Relaxed structures from a DFT study of gaseous SnH3; name: tin trihydride

They can include metastable forms and fragments. An ion may have rearranged or come apart. Learned potentials proposed many of the starting structures.

The neutral form of SnH3 (3 H and 1 Sn atoms, doublet), relaxed in ωB97X-D3(BJ):
4
pbc="F F F"
Sn -0.354 -0.027 -0.235
H 0.891 -0.936 -0.974
H 0.123 1.61 -0.119
H -0.66 -0.647 1.328

The cation of SnH3 (3 H and 1 Sn atoms, charge +1, singlet), relaxed in ωB97X-D3(BJ):
4
pbc="F F F"
Sn 0 0.001 0
H 0.383 -0.711 1.47
H 0.928 -0.329 -1.358
H -1.311 1.04 -0.112

The anion of SnH3 (3 H and 1 Sn atoms, charge -1, singlet), relaxed in ωB97X-D3(BJ):
4
pbc="F F F"
Sn -0.521 -0.131 -0.492
H 1.14 -0.787 -0.638
H 0.053 1.519 -0.099
H -0.672 -0.601 1.23
